Relaxed structures from a DFT study of SiF4 adsorbed on Si-terminated hexagonal MoSi2(10-11)

They can include metastable forms and reference structures, such as a clean host or a free molecule. Learned potentials proposed many of the starting structures, and made any amorphous part.

A slab (F4Mo18Si43), relaxed in rev-vdW-DF2 with the first 27 atoms held:
65
Lattice="10.3614 0 0 -1.1248 10.3002 0 0 0 25" pbc="T T F"
Si 4.466 0.665 6
Si 9.451 2.389 6.018
Si 7.545 4.098 6
Si 2.169 5.822 6.018
Si 0.262 7.532 6
Si 5.248 9.255 6.018
Si 1.502 1.751 6.596
Si 4.58 5.184 6.596
Si 7.659 8.617 6.596
Si 7.383 1.099 7.139
Mo 5.476 2.832 7.148
Si 0.1 4.532 7.139
Mo 8.555 6.265 7.148
Si 3.179 7.965 7.139
Mo 1.273 9.699 7.148
Mo 9.818 0.487 7.717
Mo 2.536 3.92 7.717
Mo 5.614 7.354 7.717
Si 3.408 1.566 8.296
Mo 8.417 3.292 8.287
Si 6.487 4.999 8.296
Mo 1.134 6.726 8.287
Si -0.796 8.433 8.296
Mo 4.213 10.159 8.287
Si 0.491 2.657 8.839
Si 3.57 6.09 8.839
Si 6.649 9.524 8.839
Si 1.391 0.373 9.374
Si 6.364 2.105 9.43
Si 4.471 3.806 9.373
Si 9.443 5.538 9.431
Si 7.549 7.24 9.373
Si 2.16 8.972 9.431
Si 8.769 1.481 10.085
Si 1.486 4.915 10.085
Si 4.564 8.348 10.085
Mo 2.343 2.558 10.476
Mo 5.421 5.992 10.477
Mo 8.5 9.425 10.478
Si 4.274 0.841 10.59
Si 7.354 4.275 10.589
Si 0.07 7.708 10.59
Mo 6.703 0.193 11.182
Mo 9.783 3.624 11.183
Mo 2.499 7.059 11.18
Mo 5.259 3.055 11.613
Mo 8.337 6.487 11.615
Mo 1.055 9.921 11.615
Si 0.317 1.28 11.833
Si 3.399 4.716 11.831
Si 6.475 8.148 11.831
Si 7.659 2.408 12.229
Si 0.376 5.842 12.232
Si 3.455 9.274 12.233
Si 8.776 0.019 12.828
Si 3.228 1.739 12.826
Si 1.501 3.455 12.821
Si 6.303 5.169 12.825
Si 4.573 6.888 12.828
Si 9.385 8.605 12.827
F 7.723 3.231 15.589
F 9.794 4.761 15.563
F 10.076 2.207 15.71
Si 9.185 3.43 16.142
F 9.14 3.517 17.711

A slab (F4Mo18Si43), relaxed in rev-vdW-DF2 with the first 27 atoms held:
65
Lattice="10.3614 0 0 -1.1248 10.3002 0 0 0 25" pbc="T T F"
Si 4.466 0.665 6
Si 9.451 2.389 6.018
Si 7.545 4.098 6
Si 2.169 5.822 6.018
Si 0.262 7.532 6
Si 5.248 9.255 6.018
Si 1.502 1.751 6.596
Si 4.58 5.184 6.596
Si 7.659 8.617 6.596
Si 7.383 1.099 7.139
Mo 5.476 2.832 7.148
Si 0.1 4.532 7.139
Mo 8.555 6.265 7.148
Si 3.179 7.965 7.139
Mo 1.273 9.699 7.148
Mo 9.818 0.487 7.717
Mo 2.536 3.92 7.717
Mo 5.614 7.354 7.717
Si 3.408 1.566 8.296
Mo 8.417 3.292 8.287
Si 6.487 4.999 8.296
Mo 1.134 6.726 8.287
Si -0.796 8.433 8.296
Mo 4.213 10.159 8.287
Si 0.491 2.657 8.839
Si 3.57 6.09 8.839
Si 6.649 9.524 8.839
Si 1.392 0.373 9.373
Si 6.364 2.105 9.43
Si 4.47 3.806 9.373
Si 9.443 5.538 9.431
Si 7.549 7.24 9.374
Si 2.16 8.971 9.431
Si 8.77 1.479 10.081
Si 1.486 4.915 10.085
Si 4.565 8.348 10.085
Mo 2.342 2.558 10.477
Mo 5.421 5.992 10.478
Mo 8.5 9.425 10.478
Si 4.275 0.841 10.589
Si 7.353 4.276 10.588
Si 0.071 7.707 10.59
Mo 6.704 0.192 11.18
Mo 9.782 3.624 11.18
Mo 2.5 7.058 11.182
Mo 5.259 3.054 11.613
Mo 8.338 6.488 11.615
Mo 1.056 9.921 11.615
Si 0.316 1.28 11.832
Si 3.398 4.714 11.833
Si 6.474 8.148 11.833
Si 7.661 2.407 12.222
Si 0.376 5.839 12.233
Si 3.456 9.274 12.232
Si 8.776 0.019 12.828
Si 3.225 1.739 12.822
Si 1.494 3.454 12.829
Si 6.304 5.17 12.827
Si 4.574 6.887 12.83
Si 9.386 8.605 12.826
F 5.581 0.572 15.401
F 7.431 2.354 15.55
F 4.972 3.027 15.913
Si 6.039 1.892 16.129
F 6.192 1.605 17.668

A slab (F4Mo18Si43), relaxed in rev-vdW-DF2 with the first 27 atoms held:
65
Lattice="10.3614 0 0 -1.1248 10.3002 0 0 0 25" pbc="T T F"
Si 4.466 0.665 6
Si 9.451 2.389 6.018
Si 7.545 4.098 6
Si 2.169 5.822 6.018
Si 0.262 7.532 6
Si 5.248 9.255 6.018
Si 1.502 1.751 6.596
Si 4.58 5.184 6.596
Si 7.659 8.617 6.596
Si 7.383 1.099 7.139
Mo 5.476 2.832 7.148
Si 0.1 4.532 7.139
Mo 8.555 6.265 7.148
Si 3.179 7.965 7.139
Mo 1.273 9.699 7.148
Mo 9.818 0.487 7.717
Mo 2.536 3.92 7.717
Mo 5.614 7.354 7.717
Si 3.408 1.566 8.296
Mo 8.417 3.292 8.287
Si 6.487 4.999 8.296
Mo 1.134 6.726 8.287
Si -0.796 8.433 8.296
Mo 4.213 10.159 8.287
Si 0.491 2.657 8.839
Si 3.57 6.09 8.839
Si 6.649 9.524 8.839
Si 1.392 0.373 9.373
Si 6.364 2.105 9.43
Si 4.47 3.806 9.373
Si 9.443 5.538 9.431
Si 7.549 7.24 9.374
Si 2.161 8.971 9.431
Si 8.77 1.479 10.081
Si 1.486 4.915 10.085
Si 4.565 8.348 10.085
Mo 2.342 2.558 10.477
Mo 5.421 5.992 10.478
Mo 8.5 9.425 10.478
Si 4.275 0.841 10.589
Si 7.353 4.276 10.588
Si 0.071 7.707 10.59
Mo 6.704 0.192 11.18
Mo 9.782 3.624 11.18
Mo 2.5 7.058 11.181
Mo 5.26 3.054 11.613
Mo 8.338 6.488 11.615
Mo 1.056 9.921 11.615
Si 0.317 1.28 11.832
Si 3.397 4.714 11.833
Si 6.474 8.148 11.833
Si 7.661 2.407 12.222
Si 0.376 5.839 12.233
Si 3.456 9.273 12.231
Si 8.776 0.019 12.828
Si 3.225 1.738 12.822
Si 1.494 3.453 12.829
Si 6.304 5.17 12.827
Si 4.574 6.887 12.83
Si 9.386 8.605 12.826
F 5.609 0.544 15.388
F 7.421 2.364 15.552
F 4.949 2.978 15.93
Si 6.041 1.865 16.13
F 6.205 1.564 17.665

A slab (F4Mo18Si43), relaxed in rev-vdW-DF2 with the first 27 atoms held:
65
Lattice="10.3614 0 0 -1.1248 10.3002 0 0 0 25" pbc="T T F"
Si 4.466 0.665 6
Si 9.451 2.389 6.018
Si 7.545 4.098 6
Si 2.169 5.822 6.018
Si 0.262 7.532 6
Si 5.248 9.255 6.018
Si 1.502 1.751 6.596
Si 4.58 5.184 6.596
Si 7.659 8.617 6.596
Si 7.383 1.099 7.139
Mo 5.476 2.832 7.148
Si 0.1 4.532 7.139
Mo 8.555 6.265 7.148
Si 3.179 7.965 7.139
Mo 1.273 9.699 7.148
Mo 9.818 0.487 7.717
Mo 2.536 3.92 7.717
Mo 5.614 7.354 7.717
Si 3.408 1.566 8.296
Mo 8.417 3.292 8.287
Si 6.487 4.999 8.296
Mo 1.134 6.726 8.287
Si -0.796 8.433 8.296
Mo 4.213 10.159 8.287
Si 0.491 2.657 8.839
Si 3.57 6.09 8.839
Si 6.649 9.524 8.839
Si 1.392 0.373 9.373
Si 6.364 2.105 9.43
Si 4.47 3.806 9.373
Si 9.443 5.538 9.431
Si 7.549 7.24 9.374
Si 2.161 8.971 9.431
Si 8.77 1.479 10.081
Si 1.486 4.915 10.085
Si 4.565 8.348 10.085
Mo 2.342 2.558 10.477
Mo 5.421 5.992 10.478
Mo 8.5 9.425 10.478
Si 4.275 0.841 10.589
Si 7.353 4.276 10.588
Si 0.071 7.707 10.59
Mo 6.704 0.192 11.18
Mo 9.782 3.624 11.18
Mo 2.5 7.058 11.182
Mo 5.26 3.054 11.613
Mo 8.338 6.488 11.615
Mo 1.056 9.921 11.615
Si 0.317 1.28 11.832
Si 3.397 4.714 11.834
Si 6.474 8.147 11.833
Si 7.661 2.407 12.222
Si 0.376 5.839 12.233
Si 3.456 9.273 12.232
Si 8.776 0.019 12.828
Si 3.225 1.738 12.822
Si 1.494 3.453 12.829
Si 6.304 5.17 12.827
Si 4.574 6.887 12.83
Si 9.386 8.605 12.826
F 5.581 0.556 15.396
F 7.419 2.349 15.557
F 4.955 3.005 15.912
Si 6.028 1.876 16.129
F 6.177 1.586 17.668

A slab (F4Mo18Si43), relaxed in rev-vdW-DF2 with the first 27 atoms held:
65
Lattice="10.3614 0 0 -1.1248 10.3002 0 0 0 25" pbc="T T F"
Si 4.466 0.665 6
Si 9.451 2.389 6.018
Si 7.545 4.098 6
Si 2.169 5.822 6.018
Si 0.262 7.532 6
Si 5.248 9.255 6.018
Si 1.502 1.751 6.596
Si 4.58 5.184 6.596
Si 7.659 8.617 6.596
Si 7.383 1.099 7.139
Mo 5.476 2.832 7.148
Si 0.1 4.532 7.139
Mo 8.555 6.265 7.148
Si 3.179 7.965 7.139
Mo 1.273 9.699 7.148
Mo 9.818 0.487 7.717
Mo 2.536 3.92 7.717
Mo 5.614 7.354 7.717
Si 3.408 1.566 8.296
Mo 8.417 3.292 8.287
Si 6.487 4.999 8.296
Mo 1.134 6.726 8.287
Si -0.796 8.433 8.296
Mo 4.213 10.159 8.287
Si 0.491 2.657 8.839
Si 3.57 6.09 8.839
Si 6.649 9.524 8.839
Si 1.391 0.373 9.374
Si 6.364 2.105 9.43
Si 4.471 3.806 9.373
Si 9.443 5.538 9.431
Si 7.549 7.24 9.373
Si 2.16 8.972 9.431
Si 8.769 1.481 10.085
Si 1.486 4.915 10.085
Si 4.564 8.348 10.085
Mo 2.342 2.558 10.476
Mo 5.421 5.992 10.477
Mo 8.5 9.425 10.478
Si 4.274 0.841 10.59
Si 7.354 4.275 10.589
Si 0.07 7.708 10.589
Mo 6.703 0.193 11.182
Mo 9.783 3.624 11.183
Mo 2.499 7.059 11.18
Mo 5.259 3.055 11.613
Mo 8.337 6.488 11.615
Mo 1.055 9.922 11.615
Si 0.317 1.28 11.833
Si 3.399 4.716 11.831
Si 6.475 8.148 11.831
Si 7.659 2.408 12.229
Si 0.376 5.842 12.232
Si 3.455 9.274 12.233
Si 8.777 0.019 12.828
Si 3.228 1.739 12.826
Si 1.5 3.455 12.822
Si 6.303 5.17 12.825
Si 4.573 6.888 12.828
Si 9.385 8.604 12.827
F 9.678 4.837 15.527
F 7.648 3.253 15.596
F 10.029 2.293 15.704
Si 9.11 3.498 16.13
F 9.079 3.606 17.698
